Relaxed surfaces of SnIn3O6 (R-3)

Miller indices refer to the conventional cell with roughly a = 9.2 Å, c = 11.0 Å. A slab's termination, or an adsorbate's site, needn't be the most stable one. Unless it was free, the lattice is the bulk crystal's, which may come from another functional.

A (0001) slab (18 In, 36 O and 6 Sn atoms), relaxed in r2SCAN with the first 20 atoms held:
60
Lattice="9.2098 0 0 4.6049 7.976 0 0 0 24.5872" pbc="T T F"
O 9.926 3.64 10.846
O 7.4 5.536 10.846
O 10.304 6.776 10.846
O 3.633 1.384 11.413
In 8.357 2.11 11.408
O 6.195 2.455 11.413
O 3.986 4.137 11.413
In 12.414 6.182 11.408
In 6.858 7.66 11.408
Sn 9.21 5.317 11.904
O 7.62 0.204 12.394
In 5.458 0.549 12.399
O 0.971 1.275 12.394
In 2.351 2.975 12.399
In 6.005 4.452 12.399
O 5.223 6.497 12.394
O 8.116 3.859 12.962
O 11.02 5.099 12.962
O 8.494 6.994 12.962
Sn 0 0 13.742
O 7.368 0.268 7.348
O 1.151 1.462 7.349
O 5.295 6.25 7.348
O 8.134 3.914 7.855
O 10.963 5.089 7.855
O 8.531 6.953 7.854
In 3.058 0.835 8.013
In 6.957 2.234 8.011
In 3.797 4.912 8.011
Sn 9.209 0.001 8.233
In 10.041 3.304 8.562
In 7.049 5.605 8.559
In 10.538 7.046 8.561
O 5.231 1.191 8.817
O 3.018 2.851 8.816
O 5.563 3.937 8.814
O 8.55 1.628 9.41
O 12.734 6.594 9.409
O 6.342 7.734 9.411
Sn 4.604 2.661 10.096
O 5.264 0.963 14.42
O 2.982 3.026 14.355
O 5.771 4.07 14.455
O 8.474 1.443 14.935
O 12.74 6.702 15.011
O 6.133 7.548 15.029
In 7.85 3.463 15.135
In 11.451 4.913 15.124
In 8.288 7.436 15.11
Sn 4.553 2.627 15.602
In 6.838 0.376 15.833
In 5.413 5.707 15.851
O 9.79 3.887 16.084
O 10.159 6.631 16.092
O 7.567 5.504 16.153
O 3.481 1.122 16.451
O 6.407 2.353 16.476
O 3.936 4.382 16.518
In 1.325 1.382 16.94
Sn 9.206 5.318 17.498

A (21-34) slab (36 In, 72 O and 12 Sn atoms), relaxed in r2SCAN with the first 40 atoms held:
120
Lattice="6.464 0 0 0.194 20.5319 0 0 0 25.5555" pbc="T T F"
O 4.288 3.818 11.248
In 4.78 17.399 11.239
In 0.118 0.264 11.374
O 5.672 6.222 11.365
O 1.154 13.842 11.519
In 3.468 5.909 11.572
O 2.44 0.355 11.735
O 2.713 16.584 11.668
O 0.186 18.591 11.721
Sn 6.27 4.255 11.761
O 3.636 8.155 11.787
O 6.084 10.452 11.8
Sn 3.135 14.521 11.761
In 2.608 2.601 11.949
O 3.557 12.458 11.853
O 5.116 15.2 12.002
In 5.958 8.247 12.147
O 0.404 2.288 12.156
O 1.789 4.692 12.274
In 1.49 11.643 12.282
In 4.683 11.264 13.273
O 4.385 18.216 13.282
O 5.575 0.087 13.399
In 0.215 14.661 13.408
O 1.057 7.708 13.553
In 3.565 20.306 13.607
O 2.616 10.45 13.702
O 3.539 2.021 13.821
O 5.987 4.317 13.834
Sn 3.038 8.386 13.795
O 6.553 12.456 13.756
O 2.537 14.752 13.769
Sn 6.367 18.652 13.795
O 3.46 6.323 13.888
O 5.019 9.065 14.037
In 2.705 16.999 13.983
In 5.861 2.112 14.182
O 0.501 16.685 14.191
In 1.393 5.508 14.317
O 1.886 19.089 14.308
In 0.797 12.416 6.752
Sn 6.557 16.457 6.912
O 4.476 16.113 7.302
In 4.791 8.963 7.48
O 5.955 18.515 7.524
O 1.275 5.456 7.602
O 6.476 10.189 7.721
O 2.771 12.832 7.739
O 2.806 8.219 7.797
O 6.314 2.035 7.893
Sn 3.155 6.165 7.932
In 3.925 18.09 7.88
O 3.863 20.286 7.861
O 3.547 4.142 8.022
In 2.831 14.952 8
O 5.07 6.893 8.09
O 0.676 14.712 8.101
In 6.078 20.51 8.108
O 2.104 17.074 8.242
In 1.485 3.382 8.255
In 4.773 2.913 9.181
In 0.233 6.381 9.268
O 4.316 10.002 9.412
In 3.57 12.107 9.497
O 1.217 20.004 9.538
O 5.689 12.418 9.596
Sn 2.998 0.124 9.73
O 2.608 2.167 9.697
O 0.085 4.166 9.741
Sn 6.336 10.501 9.702
O 3.756 14.393 9.834
O 2.447 6.475 9.861
In 2.62 8.772 9.927
O 6.152 16.617 9.89
In 6.093 14.478 9.955
O 3.593 18.638 10.039
O 4.977 0.813 10.077
O 0.453 8.442 10.157
In 1.477 17.73 10.15
O 1.851 10.877 10.259
O 4.322 12.031 15.297
In 4.696 5.178 15.405
O 5.72 14.465 15.399
O 1.002 1.563 15.478
O 2.58 4.27 15.516
In 0.08 8.429 15.601
In 3.553 14.135 15.629
O 6.485 6.29 15.665
O 2.417 8.514 15.721
O 3.726 16.432 15.695
Sn 2.981 2.252 15.826
O 6.089 18.741 15.814
O 3.371 0.208 15.859
Sn 6.302 12.406 15.854
O 4.957 2.903 16.018
O 0.484 10.489 15.96
In 2.603 10.8 16.058
O 1.858 12.906 16.143
In 5.94 16.527 16.287
In 1.4 19.995 16.374
O 4.07 5.834 17.314
In 4.688 19.525 17.301
In 0.095 2.397 17.447
O 5.497 8.196 17.455
O 1.104 16.014 17.465
O 2.626 18.765 17.534
In 3.342 7.956 17.556
Sn 3.018 16.743 17.624
O 6.129 0.34 17.662
O 2.31 2.622 17.695
In 2.248 4.817 17.675
O 3.403 10.075 17.816
O 6.161 12.718 17.835
O 3.367 14.688 17.758
O 0.218 4.392 18.032
O 4.898 17.452 17.954
In 1.382 13.944 18.075
O 1.697 6.794 18.254
Sn 6.081 6.451 18.644
In 5.376 10.492 18.804

A (11-20) slab (18 In, 36 O and 6 Sn atoms), relaxed in r2SCAN with the first 23 atoms held:
60
Lattice="6.464 0 0 -0.194 9.0706 0 0 0 27.9346" pbc="T T F"
In 2.705 5.435 11.365
O 0.501 5.759 11.555
O 3.654 0.995 11.775
In 4.78 2.796 12.218
In 1.587 1.74 12.316
O 2.713 3.541 12.76
O 5.672 7.846 12.98
In 3.468 8.171 13.169
O 2.537 6.235 13.475
O 6.181 1.833 13.598
In 0.215 5.952 13.717
O 5.116 4.452 13.854
O 1.983 0.267 13.951
Sn 0 0 14.57
Sn 3.135 4.535 14.57
O 4.288 8.803 15.188
O 1.154 4.618 15.286
In 6.055 3.119 15.423
O 0.089 7.237 15.541
O 3.733 2.836 15.664
In 2.802 0.899 15.97
O 0.598 1.224 16.16
O 3.557 5.53 16.38
O 3.496 5.113 7.278
In 4.819 6.825 7.356
In 1.641 6.236 7.52
O 2.945 7.761 8.306
O 5.737 3.196 8.528
In 3.551 3.554 8.623
O 2.508 1.733 8.963
O 5.851 6.347 9.204
In 0.364 1.526 9.26
O 5.288 0.154 9.533
O 1.857 4.736 9.475
Sn 3.075 9.043 9.855
Sn 6.342 4.555 9.957
O 1.308 0.059 10.736
O 4.375 4.249 10.67
In 5.93 7.691 10.81
O 0.204 2.772 11.075
O 3.611 7.389 11.15
In 1.466 6.318 16.883
In 4.6 7.403 16.906
O 2.583 8.059 17.106
O 5.73 3.356 17.495
In 3.58 3.632 17.786
O 2.676 1.724 17.976
O 6.05 6.278 18.067
O 5.105 8.996 18.338
In 0.461 1.37 18.412
O 1.857 4.838 18.367
Sn 6.349 4.461 19.214
O 4.312 4.496 19.616
O 1.189 8.861 19.619
Sn 3.395 0.442 19.745
In 6.034 7.589 19.807
O 0.434 2.741 19.936
In 2.744 5.813 20.099
O 3.948 7.451 20.28
O 0.683 5.877 20.572

A (21-31) slab (24 In, 48 O and 8 Sn atoms), relaxed in r2SCAN with the first 33 atoms held:
80
Lattice="6.464 0 0 -0.2909 14.3641 0 0 0 25.6392" pbc="T T F"
O 3.557 4.658 10.657
O 4.922 13.039 10.827
O 2.634 0.485 11.04
O 5.769 2.17 11.087
In 0.312 0.139 11.178
In 3.565 2.417 11.371
In 1.49 5.19 11.409
Sn 2.941 12.888 11.532
In 4.683 6.222 11.655
In 2.608 8.995 11.693
In 5.861 11.273 11.886
O 0.404 9.242 11.976
O 3.539 10.927 12.024
O 0.96 12.737 12.236
O 2.616 6.754 12.406
O 1.886 3.271 12.486
O 6.084 4.868 12.653
Sn 6.367 2.82 12.986
O 0.186 0.772 13.318
O 4.385 2.368 13.486
O 3.363 13.25 13.565
O 5.019 7.266 13.735
O 2.44 9.076 13.948
O 5.575 10.762 13.995
In 0.118 8.731 14.086
In 3.371 11.008 14.279
In 1.296 13.782 14.317
Sn 3.038 7.116 14.44
In 4.78 0.449 14.563
In 2.705 3.223 14.601
In 5.958 5.5 14.794
O 0.501 3.469 14.884
O 3.636 5.155 14.931
Sn 6.068 14.191 7.017
O -0.034 12.252 7.673
O 4.185 13.826 7.805
O 3.307 10.321 7.912
O 5.316 4.495 8.057
O 2.328 6.488 8.239
Sn 3.153 4.328 8.343
O 5.59 7.841 8.271
In 0.265 5.972 8.444
In 3.431 8.243 8.487
In 1.392 11.011 8.595
In 4.539 11.885 8.674
In 2.886 0.404 8.831
O 0.686 0.816 8.872
In 6.068 2.78 9.069
O 3.882 2.24 9.176
O 1.102 4.187 9.57
O 2.49 12.548 9.555
O 1.714 9.075 9.657
O 5.926 10.623 9.795
Sn 6.218 8.596 10.084
O 0.075 6.614 10.567
O 4.254 8.173 10.627
O 1.054 6.892 14.85
O 2.679 0.997 15.258
O 1.722 11.856 15.3
O 5.893 13.36 15.361
Sn -0.227 11.359 15.922
O 0.132 9.365 16.125
O 3.829 7.467 16.238
O 4.252 10.95 16.3
O 5.151 1.48 16.369
O 2.431 3.426 16.788
O 5.518 4.779 16.846
In 0.164 2.989 16.935
In 3.484 5.392 17.141
In 4.422 9.031 17.459
In 2.544 11.819 17.48
In 5.705 14.091 17.481
Sn 3.082 1.427 17.574
O 0.402 12.242 17.661
O 3.646 13.562 17.685
In 1.152 8.178 17.842
O 0.935 1.232 17.865
O 2.544 9.792 18.058
O 2.073 6.398 18.167
O 5.826 8.427 18.722

A (0001) slab (36 In, 72 O and 12 Sn atoms), relaxed in r2SCAN:
120
Lattice="9.2098 0 0 0 15.9519 0 0 0 25.3668" pbc="T T F"
Sn 0.036 15.947 7.083
In 5.105 0.747 7.633
O 6.435 13.029 8.14
O 8.064 3.886 8.159
O 1.823 5.03 8.164
O 8.54 7.061 8.194
O 3.466 11.878 8.183
O 3.816 14.974 8.173
O 0.993 1.333 8.446
O 7.697 0.212 8.474
O 0.658 14.474 8.522
O 5.299 6.361 8.642
O 5.676 9.399 8.63
O 2.861 8.204 8.676
In 2.245 3.077 8.789
In 6.856 11.079 8.827
In 1.532 12.491 8.768
In 6.151 4.508 8.856
In 0.822 8.401 8.867
Sn 0 5.325 9.08
Sn 4.614 13.344 9.087
In 6.767 7.72 9.336
In 3.777 10.016 9.346
In 8.295 2.078 9.434
In 3.29 6.245 9.355
In 7.742 14.228 9.454
In 2.288 15.656 9.501
O 3.48 1.488 9.552
O 4 4.143 9.61
O 8.242 9.418 9.617
O 1.592 10.456 9.631
O 8.642 12.191 9.614
O 6.242 2.547 9.675
O 0.651 3.575 10.192
O 5.255 11.657 10.243
O 7.481 5.577 10.252
O 1.112 6.675 10.252
O 2.773 13.565 10.251
O 5.757 14.598 10.255
Sn 4.608 2.595 10.83
Sn 0.012 10.676 10.904
O 8.451 1.621 11.608
O 3.561 6.503 11.619
O 6.403 7.814 11.605
O 3.851 9.623 11.625
O 8.192 14.48 11.627
O 1.818 15.803 11.639
O 5.213 1.154 12.192
O 3.016 2.858 12.175
In 0.85 3.158 12.238
O 5.581 3.921 12.182
O 0.61 9.143 12.193
O 7.606 10.876 12.209
In 6.027 15.072 12.225
In 6.925 5.69 12.252
In 1.456 7.099 12.268
In 5.412 11.165 12.267
O 0.978 11.918 12.259
In 2.34 13.631 12.296
Sn 0 0 12.683
Sn 4.605 7.976 12.683
In 3.182 0.879 13.141
In 6.87 2.321 13.071
O 8.232 4.034 13.108
In 3.798 4.787 13.1
In 7.754 8.853 13.099
In 2.285 10.262 13.115
In 8.36 12.794 13.129
O 1.604 5.076 13.158
O 8.599 6.809 13.173
O 3.629 12.031 13.185
O 6.194 13.094 13.192
O 3.997 14.798 13.175
O 7.392 0.149 13.727
O 1.018 1.471 13.74
O 5.359 6.329 13.742
O 5.649 9.449 13.748
O 2.806 8.138 13.762
O 0.759 14.331 13.759
Sn 9.198 5.276 14.463
Sn 4.602 13.357 14.537
O 3.453 1.354 15.112
O 6.437 2.387 15.116
O 3.955 4.295 15.123
O 8.097 9.277 15.115
O 1.729 10.375 15.115
O 8.559 12.377 15.175
O 7.618 5.496 15.736
O 0.968 6.534 15.749
O 2.967 13.405 15.691
O 0.568 3.761 15.752
O 5.21 11.809 15.757
O 5.73 14.464 15.815
In 6.922 0.296 15.866
In 1.468 1.724 15.912
In 0.914 13.874 15.933
In 5.433 5.936 16.02
In 2.443 8.232 16.031
In 5.92 9.707 16.012
Sn 4.596 2.608 16.28
Sn 0 10.627 16.287
In 2.354 4.873 16.54
In 8.388 7.551 16.5
In 3.058 11.444 16.511
In 7.678 3.461 16.599
In 6.965 12.874 16.578
O 3.534 6.553 16.737
O 6.349 7.748 16.691
O 3.911 9.591 16.725
O 8.552 1.478 16.845
O 8.217 14.619 16.921
O 1.513 15.74 16.893
O 5.394 0.978 17.194
O 2.775 2.923 17.227
O 5.744 4.074 17.183
O 0.67 8.891 17.173
O 7.387 10.922 17.203
O 1.146 12.066 17.208
In 4.105 15.205 17.734
Sn 9.174 0.005 18.283
